Relaxed structures from a DFT study of these cases:
- MoCl5 adsorbed on a full inhibitor layer of butanoic acid (bound by nPrCOOH + OH* → C4H7O2* + H2O; 4.5 per nm²) on amorphous Al2O3 with 7.2 OH per nm²
- the reaction [C4H7O2]* + MoCl5 → Cl* + [C4H7O2]MoCl4* at a full inhibitor layer of butanoic acid (bound by nPrCOOH + OH* → C4H7O2* + H2O; 4.5 per nm²) on amorphous Al2O3 with 7.2 OH per nm²
- the reaction MoCl5 → MoCl4* + Cl* at a full inhibitor layer of butanoic acid (bound by nPrCOOH + OH* → C4H7O2* + H2O; 4.5 per nm²) on amorphous Al2O3 with 7.2 OH per nm²
- the reaction O-H* + MoCl5 → O-MoCl4* + HCl at a full inhibitor layer of butanoic acid (bound by nPrCOOH + OH* → C4H7O2* + H2O; 4.5 per nm²) on amorphous Al2O3 with 7.2 OH per nm²
- MoCl5 adsorbed on a full inhibitor layer of butanoic acid (bound by nPrCOOH + OH* → C4H7O2* + H2O; 4.5 per nm²), less one molecule per cell, on amorphous Al2O3 with 7.2 OH per nm²
- the reaction O-H* + MoCl5 → O-MoCl4* + HCl at a full inhibitor layer of butanoic acid (bound by nPrCOOH + OH* → C4H7O2* + H2O; 4.5 per nm²), less one molecule per cell, on amorphous Al2O3 with 7.2 OH per nm²
- the reaction [C4H7O2]* + MoCl5 → Cl* + [C4H7O2]MoCl4* at a full inhibitor layer of butanoic acid (bound by nPrCOOH + OH* → C4H7O2* + H2O; 4.5 per nm²), less one molecule per cell, on amorphous Al2O3 with 7.2 OH per nm²
- the reaction MoCl5 → MoCl4* + Cl* at a full inhibitor layer of butanoic acid (bound by nPrCOOH + OH* → C4H7O2* + H2O; 4.5 per nm²), less one molecule per cell, on amorphous Al2O3 with 7.2 OH per nm²

They can include metastable forms and reference structures, such as a clean host or a free molecule. Learned potentials proposed many of the starting structures, and made any amorphous part.

A slab (Al36C16H38O65), relaxed in r2SCAN+rVV10 with the first 52 atoms held:
155
Lattice="10.3634 0 0 -0.0736 10.699 0 0 0 30" pbc="T T F"
H 0.559 4.656 6
H 9.607 0.713 6.199
H 5.632 10.403 6.731
O 0.467 5.129 6.829
O 9.748 10.666 6.761
H 9.216 6.821 7.071
O 5.081 10.394 7.52
H 5.85 3.325 7.611
H 1.074 0.032 7.696
O 8.667 6.339 7.703
O 9.895 2.857 7.856
O 7.309 9.059 7.923
O 7.394 1.112 8.008
O 5.21 2.731 8.013
O 2.407 3.369 8.13
Al 9.449 4.684 8.081
Al 1.776 5.05 8.104
O 2.843 6.349 8.106
Al 8.641 10.293 8.097
O 1.708 0.529 8.281
Al 1.059 2.227 8.485
Al 5.694 1.061 8.626
O 7.882 4.029 8.639
O 9.609 8.793 8.656
Al 8.473 2.212 8.85
Al 5.698 9.097 8.78
Al 8.071 7.672 8.858
O 3.776 9.044 9.201
Al 3.864 3.176 9.336
O 0.419 4.942 9.326
O 9.387 0.712 9.424
Al 3.141 7.388 9.432
O 4.031 1.361 9.509
O 6.329 7.542 9.528
Al 2.936 10.63 9.5
O 5.972 10.427 9.972
Al 6.879 4.149 10.114
O 0.801 2.328 10.245
O 5.134 4.168 10.174
Al 10.305 8.272 10.16
O 1.593 7.613 10.329
O 9.011 7.104 10.36
O 7.605 2.534 10.503
O 2.728 4.054 10.619
Al 0.226 0.58 10.739
O 4.096 6.629 10.674
Al 0.954 4.024 10.781
O 1.936 10.629 10.955
O 7.274 5.504 11.122
Al 5.875 6.843 11.183
O 9.971 9.604 11.252
Al 4.009 4.947 11.604
Al 5.916 10.126 11.638
Al 8.883 5.932 11.69
O 10.063 4.568 11.941
Al 8.042 1.815 12.112
Al 1.98 7.28 12.071
O 6.389 8.437 12.165
O 9.755 1.275 12.278
O 4.404 10.525 12.463
O 6.897 0.553 12.594
O 2.471 5.656 12.558
O 5.238 5.976 12.624
O 0.285 7.478 12.7
Al 2.559 10.41 12.71
O 4.489 3.611 12.796
Al 10.073 9.179 12.903
O 2.762 8.521 13.035
O 2.296 1.472 13.199
O 7.599 3.145 13.16
O 8.627 5.968 13.487
O 0.886 10.216 13.582
Al 3.482 2.561 13.76
Al 6.003 3.354 13.778
Al 9.702 4.369 13.785
Al 7.066 8.486 13.833
Al 0.442 1.206 13.881
Al 5.29 0.235 14.023
O 8.808 8.672 13.992
O 0.199 2.913 14.344
Al 2.262 5.417 14.29
Al 5.143 6.148 14.327
O 5.041 1.92 14.482
O 0.562 5.525 14.529
Al 9.998 7.069 14.464
H 1.599 3.363 14.781
O 2.569 3.725 14.78
O 6.508 7.142 14.802
O 6.492 9.911 14.753
O 3.583 10.163 14.769
O 6.045 4.719 14.931
O 3.503 6.572 14.869
Al 2.812 8.387 14.876
O 9.118 0.992 15.069
Al 7.666 5.648 15.07
O 8.688 4.208 15.319
O 1.049 8.007 15.265
H 3.129 10.687 15.456
O 1.487 1.017 15.742
Al 7.87 10.577 15.709
Al 9.336 2.639 15.813
O 8.883 6.745 15.925
H 1.086 7.775 16.242
H 8.577 7.594 16.305
O 3.324 8.512 16.643
O 6.861 0.787 16.844
C 1.285 1.628 16.826
O 8.408 9.243 16.779
O 0.347 2.471 17.003
O 8.099 2.594 17.223
C 7.147 1.838 17.507
H 3.158 5.09 17.561
C 2.872 7.812 17.633
H 3.179 1.859 17.691
O 1.716 7.374 17.694
H 4.895 5.114 17.901
C 9.004 9.561 17.926
H 2.436 0.303 17.989
C 2.229 1.379 17.969
O 9.41 0.008 18.176
H 5.317 2.546 18.162
H 7.397 7.332 18.341
C 3.903 5.051 18.36
H 4.863 7.698 18.361
H 9.851 7.675 18.398
C 6.236 2.188 18.642
H 3.817 4.074 18.84
C 3.853 7.553 18.752
C 9.189 8.408 18.869
H 7.087 4.111 19.023
H 5.964 1.259 19.151
C 7.868 7.731 19.244
C 1.745 1.877 19.322
H 1.56 2.953 19.264
C 3.681 6.17 19.371
H 0.782 1.407 19.534
H 3.691 8.332 19.507
C 6.791 3.231 19.598
H 8.792 2.411 19.748
H 7.175 8.477 19.651
H 8.758 5.853 19.85
H 2.675 6.088 19.789
H 9.694 8.787 19.759
H 4.386 6.068 20.202
H 3.702 2.063 20.255
H 5.987 3.55 20.269
C 8.088 6.615 20.255
C 2.742 1.569 20.43
C 7.975 2.715 20.405
H 2.935 0.495 20.499
H 7.148 6.129 20.524
H 7.689 1.848 21.007
H 8.352 3.482 21.084
H 8.54 7.002 21.171
H 2.37 1.902 21.4

A slab (Al36C16H38O65), relaxed in r2SCAN+rVV10 with the first 52 atoms held:
155
Lattice="10.3634 0 0 -0.0736 10.699 0 0 0 30" pbc="T T F"
H 0.559 4.656 6
H 9.607 0.713 6.199
H 5.632 10.403 6.731
O 0.467 5.129 6.829
O 9.748 10.666 6.761
H 9.216 6.821 7.071
O 5.081 10.394 7.52
H 5.85 3.325 7.611
H 1.074 0.032 7.696
O 8.667 6.339 7.703
O 9.895 2.857 7.856
O 7.309 9.059 7.923
O 7.394 1.112 8.008
O 5.21 2.731 8.013
O 2.407 3.369 8.13
Al 9.449 4.684 8.081
Al 1.776 5.05 8.104
O 2.843 6.349 8.106
Al 8.641 10.293 8.097
O 1.708 0.529 8.281
Al 1.059 2.227 8.485
Al 5.694 1.061 8.626
O 7.882 4.029 8.639
O 9.609 8.793 8.656
Al 8.473 2.212 8.85
Al 5.698 9.097 8.78
Al 8.071 7.672 8.858
O 3.776 9.044 9.201
Al 3.864 3.176 9.336
O 0.419 4.942 9.326
O 9.387 0.712 9.424
Al 3.141 7.388 9.432
O 4.031 1.361 9.509
O 6.329 7.542 9.528
Al 2.936 10.63 9.5
O 5.972 10.427 9.972
Al 6.879 4.149 10.114
O 0.801 2.328 10.245
O 5.134 4.168 10.174
Al 10.305 8.272 10.16
O 1.593 7.613 10.329
O 9.011 7.104 10.36
O 7.605 2.534 10.503
O 2.728 4.054 10.619
Al 0.226 0.58 10.739
O 4.096 6.629 10.674
Al 0.954 4.024 10.781
O 1.936 10.629 10.955
O 7.274 5.504 11.122
Al 5.875 6.843 11.183
O 9.971 9.604 11.252
Al 4.009 4.947 11.604
Al 8.883 5.932 11.683
Al 5.903 10.14 11.65
O 10.059 4.567 11.934
Al 8.048 1.805 12.103
Al 1.988 7.298 12.076
O 6.369 8.436 12.164
O 9.768 1.284 12.272
O 2.473 5.669 12.543
O 4.398 10.529 12.522
O 6.949 0.519 12.575
O 5.24 5.962 12.615
O 0.288 7.479 12.692
Al 2.54 10.405 12.697
O 4.493 3.588 12.8
Al 10.083 9.18 12.907
O 2.744 8.543 13.067
O 2.301 1.455 13.21
O 7.608 3.128 13.163
O 8.625 5.975 13.477
O 0.877 10.233 13.603
Al 3.5 2.529 13.778
Al 6.009 3.331 13.779
Al 9.693 4.374 13.772
Al 7.074 8.479 13.815
Al 0.442 1.222 13.861
O 8.813 8.67 13.986
Al 5.26 0.169 14.113
O 0.186 2.918 14.331
Al 2.263 5.423 14.271
Al 5.143 6.139 14.315
O 5.061 1.89 14.499
O 0.563 5.522 14.511
Al 10 7.062 14.452
H 1.591 3.373 14.716
O 2.563 3.731 14.733
O 6.503 7.14 14.789
O 6.55 9.897 14.773
O 6.044 4.711 14.92
O 3.508 6.567 14.851
Al 2.834 8.357 14.937
O 3.75 10.015 14.94
O 9.141 0.988 15.081
Al 7.655 5.653 15.06
O 1.041 8.013 15.243
O 8.676 4.218 15.301
Al 7.935 10.528 15.705
O 1.585 1.236 15.829
Al 9.296 2.648 15.792
O 8.884 6.733 15.909
H 3.674 10.327 15.903
H 0.826 8.151 16.2
H 8.641 7.571 16.338
C 1.404 2.045 16.759
O 3.149 8.264 16.767
O 8.717 9.334 16.769
O 6.934 0.655 16.926
H 3.457 2.472 17.047
O 0.256 2.575 17.02
O 8.006 2.583 17.169
H 2.003 4.601 17.33
C 7.096 1.781 17.492
O 3.759 10.295 17.48
C 2.534 2.535 17.628
O 0.244 8.634 17.704
C 3.583 9.079 17.664
C 9.683 9.429 17.671
H 9.492 0.779 18.137
C 2.277 3.944 18.161
H 4.309 4.695 18.224
H 5.859 3.183 18.428
H 2.658 1.826 18.455
H 5.326 1.497 18.63
C 6.192 2.161 18.619
C 9.563 10.538 18.678
H 1.404 3.922 18.815
H 4.41 7.491 18.751
C 3.466 4.53 18.901
C 3.9 8.428 18.989
H 1.306 10.69 18.978
H 8.635 10.373 19.239
H 3.208 5.492 19.344
H 2.94 8.134 19.432
H 5.555 9.722 19.409
C 0.404 10.653 19.597
H 3.802 3.868 19.703
H 7.925 2.592 19.827
H 0.304 2.091 19.89
H 3.601 0.379 19.956
C 6.943 2.13 19.96
C 4.721 9.27 19.957
H 7.117 1.089 20.248
H 0.494 9.743 20.196
C 0.397 1.183 20.49
H 5.162 8.601 20.703
C 3.92 10.351 20.669
H 6.08 3.916 20.827
H 1.288 1.279 21.114
C 6.18 2.854 21.059
H 9.892 1.136 21.154
H 5.175 2.445 21.181
H 3.071 9.917 21.204
H 4.608 0.184 21.398
H 6.696 2.765 22.017

A slab (Al36C16H38O65), relaxed in r2SCAN+rVV10 with the first 52 atoms held:
155
Lattice="10.3634 0 0 -0.0736 10.699 0 0 0 30" pbc="T T F"
H 0.559 4.656 6
H 9.607 0.713 6.199
H 5.632 10.403 6.731
O 0.467 5.129 6.829
O 9.748 10.666 6.761
H 9.216 6.821 7.071
O 5.081 10.394 7.52
H 5.85 3.325 7.611
H 1.074 0.032 7.696
O 8.667 6.339 7.703
O 9.895 2.857 7.856
O 7.309 9.059 7.923
O 7.394 1.112 8.008
O 5.21 2.731 8.013
O 2.407 3.369 8.13
Al 9.449 4.684 8.081
Al 1.776 5.05 8.104
O 2.843 6.349 8.106
Al 8.641 10.293 8.097
O 1.708 0.529 8.281
Al 1.059 2.227 8.485
Al 5.694 1.061 8.626
O 7.882 4.029 8.639
O 9.609 8.793 8.656
Al 8.473 2.212 8.85
Al 5.698 9.097 8.78
Al 8.071 7.672 8.858
O 3.776 9.044 9.201
Al 3.864 3.176 9.336
O 0.419 4.942 9.326
O 9.387 0.712 9.424
Al 3.141 7.388 9.432
O 4.031 1.361 9.509
O 6.329 7.542 9.528
Al 2.936 10.63 9.5
O 5.972 10.427 9.972
Al 6.879 4.149 10.114
O 0.801 2.328 10.245
O 5.134 4.168 10.174
Al 10.305 8.272 10.16
O 1.593 7.613 10.329
O 9.011 7.104 10.36
O 7.605 2.534 10.503
O 2.728 4.054 10.619
Al 0.226 0.58 10.739
O 4.096 6.629 10.674
Al 0.954 4.024 10.781
O 1.936 10.629 10.955
O 7.274 5.504 11.122
Al 5.875 6.843 11.183
O 9.971 9.604 11.252
Al 4.009 4.947 11.604
Al 8.884 5.932 11.683
Al 5.906 10.142 11.652
O 10.059 4.566 11.935
Al 8.053 1.805 12.101
Al 1.986 7.296 12.076
O 6.368 8.434 12.162
O 9.773 1.287 12.272
O 2.473 5.669 12.545
O 4.4 10.527 12.527
O 6.965 0.513 12.566
O 5.239 5.962 12.616
O 0.284 7.476 12.689
Al 2.538 10.403 12.697
O 4.495 3.586 12.799
Al 10.082 9.18 12.907
O 2.742 8.541 13.066
O 2.302 1.451 13.213
O 7.611 3.127 13.163
O 8.623 5.972 13.478
O 0.875 10.232 13.604
Al 3.499 2.528 13.776
Al 6.01 3.327 13.777
Al 9.689 4.37 13.773
Al 7.072 8.475 13.812
Al 0.441 1.222 13.866
O 8.811 8.668 13.986
Al 5.245 0.159 14.126
O 0.185 2.919 14.336
Al 2.26 5.421 14.272
Al 5.142 6.136 14.316
Al 9.997 7.061 14.45
O 5.059 1.885 14.497
O 0.56 5.521 14.511
H 1.589 3.371 14.712
O 2.561 3.73 14.73
O 6.503 7.137 14.788
O 6.547 9.894 14.767
O 6.042 4.708 14.919
O 3.507 6.565 14.854
Al 2.835 8.349 14.938
O 3.747 10.002 14.947
O 9.14 0.99 15.081
Al 7.653 5.651 15.061
O 1.038 8.013 15.237
O 8.673 4.216 15.305
Al 7.934 10.527 15.695
O 1.576 1.24 15.828
Al 9.293 2.648 15.8
O 8.883 6.732 15.909
H 3.657 10.317 15.918
H 0.82 8.152 16.194
H 8.638 7.568 16.338
C 1.399 2.048 16.759
O 3.122 8.256 16.781
O 8.72 9.338 16.765
O 6.929 0.656 16.905
H 3.453 2.469 17.027
O 0.25 2.572 17.031
O 7.993 2.585 17.18
H 2.015 4.614 17.311
C 7.078 1.781 17.481
O 3.624 10.331 17.451
C 2.536 2.544 17.616
O 0.252 8.648 17.696
C 3.393 9.131 17.684
C 9.685 9.438 17.664
H 9.433 0.778 18.147
C 2.295 3.959 18.141
H 4.342 4.676 18.174
H 5.192 1.615 18.419
H 2.666 1.844 18.45
C 6.143 2.12 18.595
H 5.998 3.2 18.605
C 9.559 10.541 18.676
H 1.433 3.946 18.81
H 1.374 0.078 18.903
C 3.502 4.537 18.86
H 4.043 7.709 19.1
C 3.417 8.606 19.096
H 3.262 5.51 19.291
H 2.4 8.259 19.308
H 8.66 10.337 19.269
C 0.499 0.002 19.554
H 3.833 3.881 19.67
H 6.84 0.587 19.938
C 6.72 1.673 19.946
H 0.242 2.129 19.859
H 4.911 9.918 19.889
H 7.717 2.105 20.076
C 3.891 9.607 20.134
H 0.572 9.795 20.149
H 3.279 10.511 20.068
C 0.399 1.226 20.454
H 1.309 1.363 21.043
H 4.809 1.676 20.967
C 5.815 2.082 21.099
H 9.927 1.138 21.154
H 5.731 3.168 21.165
C 3.835 9.041 21.546
H 4.453 8.144 21.637
H 2.813 8.763 21.814
H 6.202 1.716 22.051
H 4.188 9.764 22.283

A slab (Al36C16H38O65), relaxed in r2SCAN+rVV10 with the first 52 atoms held:
155
Lattice="10.3634 0 0 -0.0736 10.699 0 0 0 30" pbc="T T F"
H 0.559 4.656 6
H 9.607 0.713 6.199
H 5.632 10.403 6.731
O 0.467 5.129 6.829
O 9.748 10.666 6.761
H 9.216 6.821 7.071
O 5.081 10.394 7.52
H 5.85 3.325 7.611
H 1.074 0.032 7.696
O 8.667 6.339 7.703
O 9.895 2.857 7.856
O 7.309 9.059 7.923
O 7.394 1.112 8.008
O 5.21 2.731 8.013
O 2.407 3.369 8.13
Al 9.449 4.684 8.081
Al 1.776 5.05 8.104
O 2.843 6.349 8.106
Al 8.641 10.293 8.097
O 1.708 0.529 8.281
Al 1.059 2.227 8.485
Al 5.694 1.061 8.626
O 7.882 4.029 8.639
O 9.609 8.793 8.656
Al 8.473 2.212 8.85
Al 5.698 9.097 8.78
Al 8.071 7.672 8.858
O 3.776 9.044 9.201
Al 3.864 3.176 9.336
O 0.419 4.942 9.326
O 9.387 0.712 9.424
Al 3.141 7.388 9.432
O 4.031 1.361 9.509
O 6.329 7.542 9.528
Al 2.936 10.63 9.5
O 5.972 10.427 9.972
Al 6.879 4.149 10.114
O 0.801 2.328 10.245
O 5.134 4.168 10.174
Al 10.305 8.272 10.16
O 1.593 7.613 10.329
O 9.011 7.104 10.36
O 7.605 2.534 10.503
O 2.728 4.054 10.619
Al 0.226 0.58 10.739
O 4.096 6.629 10.674
Al 0.954 4.024 10.781
O 1.936 10.629 10.955
O 7.274 5.504 11.122
Al 5.875 6.843 11.183
O 9.971 9.604 11.252
Al 4.009 4.947 11.604
Al 8.889 5.926 11.68
Al 5.92 10.148 11.669
O 10.054 4.545 11.931
Al 8.071 1.797 12.08
Al 1.985 7.225 12.095
O 6.331 8.424 12.168
O 9.803 1.331 12.253
O 7.108 0.425 12.514
O 5.288 5.908 12.577
O 4.413 10.516 12.598
O 2.503 5.639 12.673
O 0.253 7.443 12.654
Al 2.52 10.389 12.662
O 4.524 3.553 12.761
Al 10.079 9.151 12.898
O 2.702 8.553 13.034
O 2.318 1.438 13.226
O 7.602 3.08 13.175
O 8.624 5.931 13.479
O 0.859 10.24 13.561
Al 3.488 2.57 13.742
Al 0.435 1.222 13.803
Al 6.006 3.305 13.767
Al 9.741 4.358 13.77
Al 7.054 8.507 13.802
O 8.79 8.663 13.965
Al 5.092 0.139 14.247
Al 5.211 6.148 14.254
O 0.258 2.905 14.358
Al 9.963 7.036 14.412
O 5.008 1.881 14.517
O 0.551 5.527 14.487
Al 2.291 5.487 14.568
O 3.641 6.711 14.714
H 1.647 3.381 14.752
O 2.618 3.722 14.792
O 6.558 7.132 14.767
O 6.452 9.913 14.774
O 6.061 4.697 14.909
Al 2.781 8.323 14.891
O 9.167 1.01 15.08
Al 7.681 5.612 15.051
O 0.954 8.082 15.146
O 3.559 10.03 15.078
O 8.716 4.172 15.32
H 2.921 10.645 15.53
Al 7.835 10.656 15.64
O 1.624 0.994 15.809
Al 9.446 2.643 15.824
O 8.882 6.725 15.92
H 0.685 8.358 16.056
H 8.553 7.564 16.273
O 2.224 5.841 16.564
O 6.818 0.975 16.712
C 1.542 1.812 16.757
O 2.906 7.989 16.759
O 8.478 9.452 16.773
O 0.478 2.48 17.011
H 3.623 1.752 17.095
C 2.548 6.855 17.235
O 8.261 2.559 17.293
C 7.127 2.034 17.356
H 5.394 3.146 17.43
C 2.731 2.088 17.627
O 0.094 8.878 17.602
H 2.779 3.173 17.734
C 9.416 9.511 17.695
C 6.057 2.685 18.175
H 2.215 10.082 18.284
H 3.914 10.472 18.491
H 9.521 0.7 18.613
H 7.162 4.462 18.639
H 5.468 1.901 18.659
C 2.477 6.785 18.738
H 1.535 4.864 18.838
C 9.129 10.384 18.892
C 2.919 10.625 18.918
C 2.661 1.41 18.999
H 1.601 7.387 19.012
H 8.047 10.435 19.042
H 3.271 4.821 19.059
H 3.34 7.326 19.138
C 6.553 3.725 19.169
C 2.368 5.385 19.317
H 1.666 1.568 19.43
H 5.685 4.256 19.568
H 3.363 1.917 19.669
H 8.245 2.608 19.929
H 0.554 9.86 19.944
H 2.905 10.157 19.906
C 9.851 9.94 20.157
C 7.355 3.111 20.308
H 9.517 8.932 20.422
C 2.188 5.402 20.828
H 6.758 2.376 20.856
H 7.68 3.872 21.02
H 10.038 1.2 21.08
H 1.274 5.933 21.105
H 2.12 4.39 21.233
C 9.686 0.194 21.319
H 3.022 5.904 21.324
H 8.624 0.269 21.563
H 10.137 10.561 22.217

A slab (Al36C16H38O65), relaxed in r2SCAN+rVV10 with the first 52 atoms held:
155
Lattice="10.3634 0 0 -0.0736 10.699 0 0 0 30" pbc="T T F"
H 0.559 4.656 6
H 9.607 0.713 6.199
H 5.632 10.403 6.731
O 0.467 5.129 6.829
O 9.748 10.666 6.761
H 9.216 6.821 7.071
O 5.081 10.394 7.52
H 5.85 3.325 7.611
H 1.074 0.032 7.696
O 8.667 6.339 7.703
O 9.895 2.857 7.856
O 7.309 9.059 7.923
O 7.394 1.112 8.008
O 5.21 2.731 8.013
O 2.407 3.369 8.13
Al 9.449 4.684 8.081
Al 1.776 5.05 8.104
O 2.843 6.349 8.106
Al 8.641 10.293 8.097
O 1.708 0.529 8.281
Al 1.059 2.227 8.485
Al 5.694 1.061 8.626
O 7.882 4.029 8.639
O 9.609 8.793 8.656
Al 8.473 2.212 8.85
Al 5.698 9.097 8.78
Al 8.071 7.672 8.858
O 3.776 9.044 9.201
Al 3.864 3.176 9.336
O 0.419 4.942 9.326
O 9.387 0.712 9.424
Al 3.141 7.388 9.432
O 4.031 1.361 9.509
O 6.329 7.542 9.528
Al 2.936 10.63 9.5
O 5.972 10.427 9.972
Al 6.879 4.149 10.114
O 0.801 2.328 10.245
O 5.134 4.168 10.174
Al 10.305 8.272 10.16
O 1.593 7.613 10.329
O 9.011 7.104 10.36
O 7.605 2.534 10.503
O 2.728 4.054 10.619
Al 0.226 0.58 10.739
O 4.096 6.629 10.674
Al 0.954 4.024 10.781
O 1.936 10.629 10.955
O 7.274 5.504 11.122
Al 5.875 6.843 11.183
O 9.971 9.604 11.252
Al 4.009 4.947 11.604
Al 8.893 5.922 11.678
Al 5.932 10.144 11.666
O 10.06 4.542 11.941
Al 8.084 1.801 12.085
Al 1.979 7.217 12.084
O 6.348 8.419 12.172
O 9.815 1.334 12.263
O 7.102 0.441 12.51
O 5.282 5.917 12.579
O 0.241 7.432 12.634
O 4.415 10.513 12.571
O 2.495 5.636 12.681
Al 2.53 10.393 12.654
O 4.514 3.567 12.769
Al 10.081 9.152 12.899
O 2.706 8.545 13.007
O 2.323 1.45 13.225
O 7.615 3.09 13.181
O 8.62 5.921 13.482
O 0.871 10.239 13.544
Al 0.467 1.224 13.824
Al 3.483 2.583 13.757
Al 6.007 3.294 13.76
Al 9.738 4.34 13.785
Al 7.057 8.49 13.815
O 8.8 8.636 13.983
Al 5.095 0.141 14.217
Al 5.206 6.144 14.257
O 0.231 2.892 14.4
Al 9.944 7.043 14.384
O 5.009 1.879 14.494
O 0.542 5.527 14.507
Al 2.283 5.492 14.567
O 3.635 6.707 14.727
O 6.434 9.897 14.745
O 2.628 3.733 14.838
O 6.571 7.108 14.775
Al 2.772 8.334 14.849
H 1.678 3.37 14.873
O 6.053 4.686 14.898
Al 7.666 5.594 15.04
O 3.544 10.043 15.023
O 9.129 0.965 15.082
O 0.943 8.088 15.097
O 8.708 4.163 15.354
H 2.893 10.633 15.49
Al 7.799 10.622 15.664
O 1.563 0.92 15.753
Al 9.378 2.591 15.828
O 8.906 6.678 15.937
H 0.648 8.503 15.944
H 9.474 6.106 16.468
O 2.196 5.935 16.621
O 6.748 0.96 16.673
O 2.886 8.086 16.711
C 1.218 1.325 16.893
O 8.175 9.463 16.922
O 0.329 2.222 17.076
H 4.409 2.317 17.103
H 5.182 3.875 17.188
C 2.581 6.961 17.242
O 8.157 2.558 17.297
C 7.074 1.941 17.419
O -0.061 8.967 17.414
C 9.092 8.867 17.614
C 4.861 3.027 17.801
H 1.858 10.331 17.9
H 4.833 8.838 17.982
C 1.863 0.705 18.101
H 2.897 1.066 18.149
H 7.704 7.46 18.335
H 2.953 3.872 18.353
C 6.084 2.37 18.455
H 4.848 6.43 18.614
H 10.07 6.534 18.689
C 2.742 6.917 18.737
C 8.538 8.037 18.746
C 3.849 3.483 18.84
H 5.759 1.481 19.006
C 4.728 8.546 19.026
H 6.569 3.06 19.146
H 2.357 5.969 19.11
C 4.205 7.12 19.173
H 2.134 7.725 19.153
H 0.088 0.658 19.288
C 1.131 0.964 19.408
C 9.551 7.144 19.437
H 3.555 2.661 19.497
H 4.265 4.271 19.472
H 5.704 8.643 19.505
H 8.083 8.734 19.462
H 4.047 9.255 19.504
H 1.111 2.038 19.613
H -0.04 7.767 19.896
H 8.157 5.593 20.029
H 4.274 6.819 20.223
H 1.68 9.83 20.378
C 8.906 6.246 20.484
C 1.762 0.208 20.568
H 2.804 0.505 20.718
H 9.645 5.612 20.977
H 8.405 6.837 21.256
H 1.226 0.386 21.502

A slab (Al36C16Cl5H38MoO65, net moment 1 μB), relaxed in r2SCAN+rVV10 with the first 52 atoms held:
161
Lattice="10.3634 0 0 -0.0736 10.699 0 0 0 32.5" pbc="T T F"
H 0.559 4.656 6
H 9.607 0.713 6.199
H 5.632 10.403 6.731
O 0.467 5.129 6.829
O 9.748 10.666 6.761
H 9.216 6.821 7.071
O 5.081 10.394 7.52
H 5.85 3.325 7.611
H 1.074 0.032 7.696
O 8.667 6.339 7.703
O 9.895 2.857 7.856
O 7.309 9.059 7.923
O 7.394 1.112 8.008
O 5.21 2.731 8.013
O 2.407 3.369 8.13
Al 9.449 4.684 8.081
Al 1.776 5.05 8.104
O 2.843 6.349 8.106
Al 8.641 10.293 8.097
O 1.708 0.529 8.281
Al 1.059 2.227 8.485
Al 5.694 1.061 8.626
O 7.882 4.029 8.639
O 9.609 8.793 8.656
Al 8.473 2.212 8.85
Al 5.698 9.097 8.78
Al 8.071 7.672 8.858
O 3.776 9.044 9.201
Al 3.864 3.176 9.336
O 0.419 4.942 9.326
O 9.387 0.712 9.424
Al 3.141 7.388 9.432
O 4.031 1.361 9.509
O 6.329 7.542 9.528
Al 2.936 10.63 9.5
O 5.972 10.427 9.972
Al 6.879 4.149 10.114
O 0.801 2.328 10.245
O 5.134 4.168 10.174
Al 10.305 8.272 10.16
O 1.593 7.613 10.329
O 9.011 7.104 10.36
O 7.605 2.534 10.503
O 2.728 4.054 10.619
Al 0.226 0.58 10.739
O 4.096 6.629 10.674
Al 0.954 4.024 10.781
O 1.936 10.629 10.955
O 7.274 5.504 11.122
Al 5.875 6.843 11.183
O 9.971 9.604 11.252
Al 4.009 4.947 11.604
Al 8.882 5.927 11.71
Al 5.948 10.149 11.669
O 10.049 4.535 11.943
Al 8.105 1.808 12.063
Al 1.965 7.225 12.087
O 6.371 8.413 12.15
O 9.829 1.341 12.247
O 7.099 0.477 12.516
O 5.273 5.923 12.572
O 4.424 10.497 12.566
O 4.554 3.546 12.721
O 2.483 5.639 12.662
O 0.206 7.468 12.677
Al 2.544 10.385 12.655
Al 10.059 9.189 12.925
O 2.71 8.538 13.002
O 2.335 1.445 13.236
O 7.71 3.11 13.174
O 8.647 5.952 13.527
O 0.892 10.245 13.553
Al 3.533 2.567 13.722
Al 6.062 3.278 13.715
Al 0.475 1.235 13.779
Al 9.656 4.308 13.793
Al 7.017 8.431 13.81
O 8.703 8.981 14.049
Al 5.116 0.122 14.217
Al 5.239 6.098 14.26
O 5.05 1.861 14.436
O 0.285 2.89 14.439
Al 10.034 6.92 14.397
O 0.583 5.43 14.501
Al 2.323 5.456 14.544
O 3.656 6.683 14.697
O 6.409 9.843 14.724
H 1.733 3.354 14.84
O 2.687 3.711 14.81
O 6.054 4.632 14.842
O 6.571 7.081 14.79
Al 2.805 8.306 14.841
O 9.309 0.934 15.013
O 3.556 10.026 15.014
O 0.966 8.054 15.084
Al 8.04 10.4 15.333
O 8.698 4.085 15.383
Al 7.602 5.569 15.402
H 2.93 10.614 15.509
Al 9.466 2.527 15.811
O 1.67 0.948 15.901
O 8.959 6.793 15.852
H 0.665 8.428 15.951
O 6.954 1.041 16.331
O 2.26 5.894 16.596
H 5.159 3.476 16.736
H 9.356 6.725 16.722
O 2.907 8.053 16.697
H 4.321 1.953 16.899
O 8.301 9.624 16.908
C 1.35 1.151 17.081
C 2.61 6.927 17.229
C 7.133 1.835 17.261
O 0.351 1.964 17.348
O 8.298 2.435 17.385
O -0.04 8.819 17.431
C 4.819 2.742 17.465
Cl 6.828 5.551 17.546
C 9.119 8.977 17.668
H 3.176 0.519 17.849
Cl 10.193 4.696 17.825
H 5.267 8.116 17.809
H 1.822 10.051 17.946
H 2.944 3.699 17.976
C 2.125 0.407 18.138
C 6.033 2.151 18.205
C 3.883 3.41 18.454
H 7.712 7.675 18.454
H 5.747 1.215 18.698
C 2.655 6.917 18.733
H 4.211 9.235 18.661
H 4.349 4.317 18.842
C 4.833 8.35 18.782
C 8.462 8.356 18.873
H 6.374 2.855 18.957
H 1.979 7.719 19.046
Mo 9.521 3.015 19.125
H 2.253 5.971 19.101
H 4.658 6.273 19.238
H 3.67 2.764 19.307
H 10.027 6.949 19.257
C 4.047 7.171 19.345
H 7.883 9.132 19.381
H 5.652 8.597 19.461
C 1.949 0.746 19.601
H 2.041 1.818 19.733
Cl 8.879 0.956 19.837
C 9.372 7.608 19.832
H 0.947 0.478 19.929
H 0.477 9.165 20.109
H 3.985 0.328 20.237
Cl 7.979 4.18 20.251
H 3.889 7.31 20.419
H 2.811 9.666 20.436
C 2.961 0.054 20.502
H 8.751 6.959 20.455
C 10.223 8.504 20.718
Cl 0.618 3.478 20.807
H 0.525 7.916 21.355
H 9.603 9.127 21.367
H 2.797 0.338 21.543
